Relaxed structures: Fm-3m ScAs(100) on R3m MoS2(0001)

3 cells of ScAs(100) on 5 of MoS2(0001), with [001] along [10-10]; the film is strained by +0.6% and −3.2% in the plane and +0.7% along its normal. The learned potential PET-MAD placed the film on the substrate, for up to three pairs of terminations. DFT then relaxed up to 6 Å on each side of the interface, with the rest of the substrate held and the rest of the film rigid, and the same atoms of each slab alone.

The interface (15 As, 20 Mo, 40 S and 15 Sc atoms), relaxed in r2SCAN+rVV10:
90
Lattice="0 5.5037 0 -7.9439 -2.7519 0 0 0 50.4" pbc="T T F"
S -6.357 -1.825 7.282
S -4.768 0.927 7.282
S -1.591 0.926 7.282
S -3.18 3.678 7.282
S -0.002 3.678 7.282
Mo -6.358 0.008 8.836
Mo -3.18 0.008 8.836
Mo -0.003 0.009 8.836
Mo -4.769 2.76 8.836
Mo -1.591 2.76 8.836
S -6.357 -1.824 10.39
S -4.768 0.927 10.39
S -1.591 0.928 10.39
S -3.179 3.679 10.39
S -0.002 3.679 10.39
S -6.355 0 13.425
S -3.178 0 13.425
S 0 0 13.425
S -4.766 2.752 13.425
S -1.589 2.752 13.425
Mo -4.766 -0.917 14.979
Mo -6.355 1.835 14.979
Mo -3.178 1.835 14.979
Mo 0 1.835 14.979
Mo -1.589 4.586 14.979
S -6.355 0 16.534
S -3.178 0 16.534
S 0 0 16.534
S -4.766 2.752 16.534
S -1.589 2.752 16.534
S -4.766 -0.917 19.628
S -6.355 1.835 19.628
S -3.178 1.835 19.628
S 0 1.835 19.628
S -1.589 4.586 19.628
Mo -6.355 -1.835 21.182
Mo -4.766 0.917 21.182
Mo -1.589 0.917 21.182
Mo -3.178 3.669 21.182
Mo 0 3.669 21.182
S -4.766 -0.917 22.737
S -6.355 1.835 22.737
S -3.178 1.835 22.737
S 0 1.835 22.737
S -1.589 4.586 22.737
S -6.337 -1.834 25.747
S -0.013 3.669 25.746
S -4.741 0.936 25.789
S -1.611 0.935 25.787
S -3.176 3.7 25.813
Mo -7.939 -2.743 27.289
Mo -6.356 0.009 27.292
Mo -4.768 2.768 27.345
Mo -1.583 2.768 27.342
Mo -3.176 0.022 27.377
S -6.377 -1.819 28.842
S -7.921 0.934 28.84
S -4.808 0.933 28.905
S -1.542 0.933 28.901
S -3.174 3.685 28.94
As -5.793 -1.522 32.047
As -3.146 1.217 32.039
As -0.499 3.982 32.047
Sc -3.147 3.962 32.126
Sc -5.783 1.223 32.169
Sc -0.509 1.224 32.173
Sc -5.789 -1.518 34.827
As -5.795 1.234 34.841
Sc -3.147 1.233 34.819
As -0.497 1.234 34.842
As -3.146 3.984 34.832
Sc -0.503 3.987 34.827
As -5.794 -1.518 37.575
Sc -5.794 1.234 37.575
As -3.146 1.234 37.575
Sc -0.498 1.234 37.575
Sc -3.146 3.986 37.575
As -0.498 3.986 37.575
Sc -5.794 -1.513 40.327
As -5.796 1.235 40.305
Sc -3.146 1.239 40.327
As -0.5 1.235 40.305
As -3.148 3.987 40.305
Sc -0.498 3.99 40.327
Sc -5.797 1.24 42.957
Sc -0.501 1.24 42.957
Sc -3.149 3.992 42.957
As -5.795 -1.514 43.149
As -3.147 1.238 43.149
As -0.499 3.99 43.149

The strained slab of Fm-3m ScAs(100) alone (15 As and 15 Sc atoms), relaxed in r2SCAN+rVV10:
30
Lattice="0 5.5037 0 -7.9439 -2.7519 0 0 0 25.6" pbc="T T F"
As -5.796 -1.484 7.224
As -3.148 1.268 7.223
As -0.5 4.02 7.224
Sc -5.795 1.268 7.42
Sc -0.5 1.268 7.42
Sc -3.147 4.019 7.42
Sc -5.795 -1.486 10.034
Sc -3.147 1.266 10.034
Sc -0.499 4.018 10.034
As -5.795 1.266 10.077
As -0.499 1.266 10.077
As -3.147 4.018 10.077
As -5.793 -1.488 12.798
Sc -5.793 1.264 12.798
As -3.145 1.264 12.798
Sc -0.497 1.264 12.798
Sc -3.145 4.016 12.798
As -0.497 4.016 12.798
As -5.794 1.266 15.528
As -0.499 1.266 15.528
As -3.147 4.018 15.528
Sc -5.793 -1.483 15.55
Sc -3.145 1.269 15.55
Sc -0.497 4.021 15.55
Sc -5.795 1.27 18.181
Sc -0.499 1.27 18.181
Sc -3.147 4.022 18.181
As -5.793 -1.484 18.373
As -3.145 1.268 18.373
As -0.497 4.02 18.373
